Relaxed structures: Fm-3m NaCl(100) on P-4m2 InGaAs2(001) [zincblende (100)]

9 cells of NaCl(100) on 8 of InGaAs2(001), with [01-1] along [110]; the film is strained by −0.8% and −0.8% in the plane and +0.6% along its normal. The learned potential PET-MAD placed the film on the substrate, for up to three pairs of terminations. DFT then relaxed up to 6 Å on each side of the interface, with the rest of the substrate held and the rest of the film rigid, and the same atoms of each slab alone.

The interface (64 As, 63 Cl, 32 Ga, 32 In and 63 Na atoms), relaxed in r2SCAN+rVV10:
254
Lattice="8.2574 8.2574 0 -8.2574 8.2574 0 0 0 56" pbc="T T F"
In 0 0.005 7.406
In -4.129 4.133 7.406
In 4.129 4.133 7.406
In 0 8.262 7.406
As 0.001 2.473 7.655
As 0.002 5.793 7.657
As -4.128 6.602 7.655
As 4.129 6.602 7.655
As -4.127 9.921 7.657
As 4.131 9.921 7.657
As 0.001 10.73 7.655
As 0.002 14.05 7.657
Ga -2.065 2.064 9.106
Ga 2.063 2.063 9.107
Ga -6.193 6.193 9.106
Ga -2.065 6.191 9.107
Ga 2.064 6.193 9.106
Ga 6.192 6.191 9.107
Ga -2.065 10.321 9.106
Ga 2.063 10.32 9.107
As -2.076 4.127 10.504
As 2.077 4.128 10.503
As -6.205 8.255 10.504
As -2.051 8.256 10.503
As 2.053 8.255 10.504
As 6.206 8.256 10.503
As -2.076 12.384 10.504
As 2.077 12.385 10.503
In 0 0 12.101
In -4.129 4.129 12.101
In 0 4.129 12.101
In 4.129 4.129 12.101
In -4.129 8.257 12.101
In 0 8.257 12.101
In 4.129 8.257 12.101
In 0 12.386 12.101
As 0 2.064 13.703
As -4.129 6.193 13.703
As 0 6.193 13.703
As 4.129 6.193 13.703
As -4.129 10.322 13.703
As 0 10.322 13.703
As 4.129 10.322 13.703
As 0 14.45 13.703
Ga -2.064 2.064 15.066
Ga 2.064 2.064 15.066
Ga -6.193 6.193 15.066
Ga -2.064 6.193 15.066
Ga 2.064 6.193 15.066
Ga 6.193 6.193 15.066
Ga -2.064 10.322 15.066
Ga 2.064 10.322 15.066
As -2.064 4.129 16.428
As 2.064 4.129 16.428
As -6.193 8.257 16.428
As -2.064 8.257 16.428
As 2.064 8.257 16.428
As 6.193 8.257 16.428
As -2.064 12.386 16.428
As 2.064 12.386 16.428
In 0 0 18.03
In -4.129 4.129 18.03
In 0 4.129 18.03
In 4.129 4.129 18.03
In -4.129 8.257 18.03
In 0 8.257 18.03
In 4.129 8.257 18.03
In 0 12.386 18.03
As 0 2.064 19.632
As -4.129 6.193 19.632
As 0 6.193 19.632
As 4.129 6.193 19.632
As -4.129 10.322 19.632
As 0 10.322 19.632
As 4.129 10.322 19.632
As 0 14.45 19.632
Ga -2.064 2.064 20.995
Ga 2.064 2.064 20.995
Ga -6.193 6.193 20.995
Ga -2.064 6.193 20.995
Ga 2.064 6.193 20.995
Ga 6.193 6.193 20.995
Ga -2.064 10.322 20.995
Ga 2.064 10.322 20.995
As -2.064 4.129 22.358
As 2.064 4.129 22.358
As -6.193 8.257 22.358
As -2.064 8.257 22.358
As 2.064 8.257 22.358
As 6.193 8.257 22.358
As -2.064 12.386 22.358
As 2.064 12.386 22.358
In 0 0 23.959
In -4.129 4.129 23.959
In 0 4.129 23.959
In 4.129 4.129 23.959
In -4.129 8.257 23.959
In 0 8.257 23.959
In 4.129 8.257 23.959
In 0 12.386 23.959
As -0.012 2.08 25.516
As -4.113 6.206 25.549
As -0.012 14.435 25.515
As 0.007 6.18 25.591
As 4.087 6.206 25.564
As -4.113 10.309 25.55
As 0.007 10.335 25.591
As 4.087 10.309 25.564
Ga 2.051 2.071 26.876
Ga 6.179 6.186 26.879
Ga 6.179 10.33 26.879
Ga 2.051 14.446 26.875
Ga -2.063 6.179 26.972
Ga 2.053 6.176 27.022
Ga -2.062 10.338 26.972
Ga 2.053 10.341 27.022
As -6.623 8.258 28.282
As 6.62 8.258 28.274
As 2.419 4.043 28.409
As -2.476 4.083 28.37
As -1.703 8.259 28.441
As -2.475 12.434 28.37
As 2.419 12.474 28.407
As 1.727 8.259 28.499
In -4.177 8.257 28.663
In -0.037 3.877 28.858
In 4.205 8.26 28.865
In -0.036 12.642 28.857
Na 7.956 8.267 31.298
Cl -0.333 2.804 31.539
Cl -0.333 13.732 31.536
Na 2.454 2.796 31.716
Na 5.081 5.413 31.661
Cl 5.005 8.27 31.682
Na 5.079 11.126 31.656
Na 2.452 13.742 31.718
Cl 2.34 5.546 31.849
Cl -3.105 5.569 31.845
Na 2.239 8.269 31.828
Cl -3.104 10.97 31.849
Cl -5.804 8.27 31.858
Cl 2.339 10.993 31.851
Na -0.394 5.609 31.961
Na -3.063 8.27 31.969
Cl -0.402 8.27 31.999
Na -0.394 10.93 31.964
Cl 5.146 5.525 34.532
Cl 7.85 8.269 34.453
Cl 5.146 11.015 34.531
Na -0.379 2.737 34.564
Cl 2.347 2.77 34.578
Na -3.157 5.515 34.602
Na 2.382 5.52 34.593
Na -5.909 8.27 34.585
Cl 2.376 8.27 34.638
Na 5.113 8.27 34.551
Na -3.158 11.025 34.604
Na 2.382 11.019 34.594
Na -0.379 13.802 34.564
Cl 2.347 13.77 34.578
Cl -0.39 5.482 34.656
Cl -3.144 8.27 34.687
Na -0.382 8.27 34.679
Cl -0.39 11.057 34.657
Cl -0.387 2.765 37.394
Na 2.365 2.765 37.394
Cl -3.14 5.518 37.394
Na -0.387 5.518 37.394
Cl 2.365 5.518 37.394
Na 5.118 5.518 37.394
Cl -5.892 8.27 37.394
Na -3.14 8.27 37.394
Cl -0.387 8.27 37.394
Na 2.365 8.27 37.394
Cl 5.118 8.27 37.394
Na 7.87 8.27 37.394
Cl -3.14 11.023 37.394
Na -0.387 11.023 37.394
Cl 2.365 11.023 37.394
Na 5.118 11.023 37.394
Cl -0.387 13.775 37.394
Na 2.365 13.775 37.394
Na -0.387 2.765 40.185
Cl 2.365 2.765 40.185
Na -3.14 5.518 40.185
Cl -0.387 5.518 40.185
Na 2.365 5.518 40.185
Cl 5.118 5.518 40.185
Na -5.892 8.27 40.185
Cl -3.14 8.27 40.185
Na -0.387 8.27 40.185
Cl 2.365 8.27 40.185
Na 5.118 8.27 40.185
Cl 7.87 8.27 40.185
Na -3.14 11.023 40.185
Cl -0.387 11.023 40.185
Na 2.365 11.023 40.185
Cl 5.118 11.023 40.185
Na -0.387 13.775 40.185
Cl 2.365 13.775 40.185
Cl -0.387 2.765 42.977
Na 2.365 2.765 42.977
Cl -3.14 5.518 42.977
Na -0.387 5.518 42.977
Cl 2.365 5.518 42.977
Na 5.118 5.518 42.977
Cl -5.892 8.27 42.977
Na -3.14 8.27 42.977
Cl -0.387 8.27 42.977
Na 2.365 8.27 42.977
Cl 5.118 8.27 42.977
Na 7.87 8.27 42.977
Cl -3.14 11.023 42.977
Na -0.387 11.023 42.977
Cl 2.365 11.023 42.977
Na 5.118 11.023 42.977
Cl -0.387 13.775 42.977
Na 2.365 13.775 42.977
Na -0.375 2.772 45.785
Cl 2.37 2.766 45.754
Na -3.128 5.524 45.785
Cl -0.383 5.519 45.754
Na 2.377 5.524 45.785
Cl 5.122 5.519 45.754
Na -5.88 8.277 45.785
Cl -3.135 8.271 45.754
Na -0.375 8.277 45.785
Cl 2.37 8.271 45.754
Na 5.13 8.277 45.785
Cl 7.875 8.271 45.754
Na -3.128 11.029 45.785
Cl -0.383 11.024 45.754
Na 2.377 11.029 45.785
Cl 5.122 11.024 45.754
Na -0.375 13.782 45.785
Cl 2.37 13.776 45.754
Na 2.37 2.768 48.502
Na -0.382 5.52 48.502
Na 5.123 5.52 48.502
Na -3.135 8.273 48.502
Na 2.37 8.273 48.502
Na 7.875 8.273 48.502
Na -0.382 11.025 48.502
Na 5.123 11.025 48.502
Na 2.37 13.777 48.502
Cl -0.382 2.766 48.611
Cl -3.135 5.518 48.611
Cl 2.37 5.518 48.611
Cl -5.887 8.271 48.611
Cl -0.382 8.271 48.611
Cl 5.123 8.271 48.611
Cl -3.135 11.023 48.611
Cl 2.37 11.023 48.611
Cl -0.383 13.776 48.611

The strained slab of Fm-3m NaCl(100) alone (63 Cl and 63 Na atoms), relaxed in r2SCAN+rVV10:
126
Lattice="8.2574 8.2574 0 -8.2574 8.2574 0 0 0 30.24" pbc="T T F"
Cl -0.405 2.766 6.702
Cl -3.158 5.518 6.7
Cl 2.346 5.518 6.698
Cl -5.91 8.271 6.7
Cl -0.407 8.271 6.699
Cl 5.099 8.271 6.697
Cl -3.158 11.023 6.699
Cl 2.346 11.024 6.698
Cl -0.405 13.775 6.703
Na 2.346 2.767 6.809
Na -0.407 5.518 6.81
Na 5.101 5.519 6.809
Na -3.157 8.272 6.81
Na 2.346 8.273 6.807
Na 7.853 8.271 6.812
Na -0.406 11.024 6.811
Na 5.101 11.024 6.808
Na 2.346 13.778 6.809
Na -0.408 2.765 9.515
Cl 2.344 2.764 9.549
Na -3.161 5.518 9.513
Cl -0.409 5.518 9.549
Na 2.345 5.518 9.511
Cl 5.096 5.518 9.548
Na -5.913 8.271 9.51
Cl -3.161 8.27 9.549
Na -0.407 8.271 9.515
Cl 2.344 8.27 9.547
Na 5.097 8.271 9.508
Cl 7.848 8.27 9.55
Na -3.161 11.024 9.512
Cl -0.409 11.022 9.55
Na 2.346 11.023 9.51
Cl 5.096 11.021 9.548
Na -0.408 13.776 9.517
Cl 2.345 13.774 9.549
Cl -0.411 2.765 12.326
Na 2.341 2.765 12.326
Cl -3.164 5.517 12.326
Na -0.411 5.517 12.326
Cl 2.341 5.517 12.326
Na 5.094 5.517 12.326
Cl -5.916 8.27 12.326
Na -3.164 8.27 12.326
Cl -0.411 8.27 12.326
Na 2.341 8.27 12.326
Cl 5.094 8.27 12.326
Na 7.846 8.27 12.326
Cl -3.164 11.022 12.326
Na -0.411 11.022 12.326
Cl 2.341 11.022 12.326
Na 5.094 11.022 12.326
Cl -0.411 13.775 12.326
Na 2.341 13.775 12.326
Na -0.411 2.765 15.117
Cl 2.341 2.765 15.117
Na -3.164 5.517 15.117
Cl -0.411 5.517 15.117
Na 2.341 5.517 15.117
Cl 5.094 5.517 15.117
Na -5.916 8.27 15.117
Cl -3.164 8.27 15.117
Na -0.411 8.27 15.117
Cl 2.341 8.27 15.117
Na 5.094 8.27 15.117
Cl 7.846 8.27 15.117
Na -3.164 11.022 15.117
Cl -0.411 11.022 15.117
Na 2.341 11.022 15.117
Cl 5.094 11.022 15.117
Na -0.411 13.775 15.117
Cl 2.341 13.775 15.117
Cl -0.411 2.765 17.908
Na 2.341 2.765 17.908
Cl -3.164 5.517 17.908
Na -0.411 5.517 17.908
Cl 2.341 5.517 17.908
Na 5.094 5.517 17.908
Cl -5.916 8.27 17.908
Na -3.164 8.27 17.908
Cl -0.411 8.27 17.908
Na 2.341 8.27 17.908
Cl 5.094 8.27 17.908
Na 7.846 8.27 17.908
Cl -3.164 11.022 17.908
Na -0.411 11.022 17.908
Cl 2.341 11.022 17.908
Na 5.094 11.022 17.908
Cl -0.411 13.775 17.908
Na 2.341 13.775 17.908
Na -0.399 2.772 20.717
Cl 2.346 2.766 20.686
Na -3.152 5.524 20.717
Cl -0.407 5.519 20.686
Na 2.353 5.524 20.717
Cl 5.098 5.519 20.686
Na -5.904 8.277 20.717
Cl -3.159 8.271 20.686
Na -0.399 8.277 20.717
Cl 2.346 8.271 20.686
Na 5.106 8.277 20.717
Cl 7.851 8.271 20.686
Na -3.152 11.029 20.717
Cl -0.407 11.024 20.686
Na 2.353 11.029 20.717
Cl 5.098 11.024 20.686
Na -0.399 13.781 20.717
Cl 2.346 13.776 20.686
Na 2.346 2.767 23.434
Na -0.406 5.52 23.434
Na 5.099 5.52 23.434
Na -3.159 8.272 23.434
Na 2.346 8.272 23.434
Na 7.851 8.272 23.434
Na -0.406 11.025 23.434
Na 5.099 11.025 23.434
Na 2.346 13.777 23.434
Cl -0.406 2.766 23.543
Cl -3.159 5.518 23.543
Cl 2.346 5.518 23.543
Cl -5.911 8.27 23.543
Cl -0.406 8.27 23.543
Cl 5.099 8.27 23.543
Cl -3.159 11.023 23.543
Cl 2.346 11.023 23.543
Cl -0.406 13.775 23.543
